Relaxed structures: Im-3m Fe(100) on Amm2 KNbO3(100)

4 cells of Fe(100) on 2 of KNbO3(100), with [010] along [010]; the film is strained by −0.1% and −0.5% in the plane and +0.3% along its normal. The learned potential PET-MAD placed the film on the substrate, for up to three pairs of terminations. DFT then relaxed up to 6 Å on each side of the interface, with the rest of the substrate held and the rest of the film rigid, and the same atoms of each slab alone.

The interface (Fe36K10Nb10O30), relaxed in r2SCAN+rVV10:
86
Lattice="-4.0121 4.025 0 -4.038 -4.025 0 0 0 48" pbc="T T F"
K -3.964 0.061 7.45
O -5.939 2.098 7.547
Nb -2.054 -2.048 9.3
O -4.005 -1.91 9.421
O -5.933 0.022 9.425
O -1.949 0.147 9.441
O -3.867 2.069 9.441
Nb -2.005 2.011 9.713
K -8.046 0.001 11.508
K -4.016 0.008 11.535
O -5.977 -1.949 11.554
O -5.964 2.078 11.612
Nb -2.086 -2.08 13.555
O -3.967 -1.966 13.555
O -5.991 0.064 13.555
O -1.966 0.064 13.555
Nb -2.074 1.945 13.555
O -3.954 2.059 13.555
O -5.982 -1.951 15.537
O -1.957 -1.951 15.537
K -4.038 -0.013 15.537
K -0.013 -0.013 15.537
Nb -2.086 -2.08 17.52
O -3.967 -1.966 17.52
O -5.991 0.064 17.52
O -1.966 0.064 17.52
Nb -2.074 1.945 17.52
O -3.954 2.059 17.52
O -5.982 -1.951 19.503
O -1.957 -1.951 19.503
K -4.038 -0.013 19.503
K -0.013 -0.013 19.503
Nb -2.086 -2.08 21.486
O -3.967 -1.966 21.486
O -5.991 0.064 21.486
O -1.966 0.064 21.486
Nb -2.074 1.945 21.486
O -3.954 2.059 21.486
O -5.995 -1.964 23.526
O -1.966 -1.96 23.494
K -4.04 -0.015 23.511
K -0.01 -0.01 23.465
Nb -2.058 -2.051 25.353
O -3.93 -1.964 25.541
O -1.948 0.037 25.52
O -5.988 0.101 25.54
Nb -2.069 1.95 25.546
O -3.981 2.077 25.52
K -4.014 -4.001 27.173
O -5.999 -1.968 27.529
Fe -5.061 -1.033 29.071
Fe -2.905 1.117 29.087
Fe -2.897 -2.887 29.479
Fe -1.068 -1.064 29.484
Fe -5.018 -2.966 30.696
Fe -6.994 -0.983 30.696
Fe -3.053 -0.902 30.695
Fe -4.924 0.976 30.695
Fe -2.986 -2.976 32.143
Fe -0.979 -0.975 32.144
Fe -5.012 -0.983 32.155
Fe -2.964 1.058 32.153
Fe -5 -2.986 33.583
Fe -7.014 -0.965 33.583
Fe -2.987 -0.967 33.582
Fe -4.989 1.042 33.582
Fe -2.992 -2.981 35.015
Fe -4.998 -0.969 35.015
Fe -0.973 -0.969 35.015
Fe -2.979 1.044 35.015
Fe -5.004 -2.981 36.448
Fe -7.01 -0.969 36.448
Fe -2.985 -0.969 36.448
Fe -4.991 1.044 36.448
Fe -2.992 -2.981 37.88
Fe -4.998 -0.969 37.88
Fe -0.973 -0.969 37.88
Fe -2.979 1.044 37.88
Fe -5.004 -2.981 39.312
Fe -7.01 -0.969 39.312
Fe -2.985 -0.969 39.312
Fe -4.991 1.044 39.312
Fe -2.992 -2.981 40.745
Fe -4.998 -0.969 40.745
Fe -0.973 -0.969 40.745
Fe -2.979 1.044 40.745

The strained slab of Im-3m Fe(100) alone (Fe36), relaxed in r2SCAN+rVV10:
36
Lattice="-4.0121 4.025 0 -4.038 -4.025 0 0 0 25.6" pbc="T T F"
Fe -3.006 -2.983 7.106
Fe -5.012 -0.971 7.106
Fe -0.987 -0.971 7.106
Fe -2.993 1.042 7.106
Fe -5.018 -2.983 8.474
Fe -7.025 -0.971 8.474
Fe -2.999 -0.971 8.474
Fe -5.005 1.042 8.474
Fe -3.006 -2.983 9.931
Fe -5.012 -0.97 9.931
Fe -0.987 -0.97 9.931
Fe -2.993 1.042 9.931
Fe -5.018 -2.983 11.367
Fe -7.024 -0.971 11.367
Fe -2.999 -0.971 11.367
Fe -5.005 1.042 11.367
Fe -3.006 -2.983 12.8
Fe -5.012 -0.971 12.8
Fe -0.987 -0.971 12.8
Fe -2.993 1.042 12.8
Fe -5.018 -2.983 14.232
Fe -7.025 -0.971 14.232
Fe -2.999 -0.971 14.232
Fe -5.005 1.042 14.232
Fe -3.006 -2.983 15.665
Fe -5.012 -0.971 15.665
Fe -0.987 -0.971 15.665
Fe -2.993 1.042 15.665
Fe -5.018 -2.983 17.097
Fe -7.025 -0.971 17.097
Fe -2.999 -0.971 17.097
Fe -5.005 1.042 17.097
Fe -3.006 -2.983 18.529
Fe -5.012 -0.971 18.529
Fe -0.987 -0.971 18.529
Fe -2.993 1.042 18.529
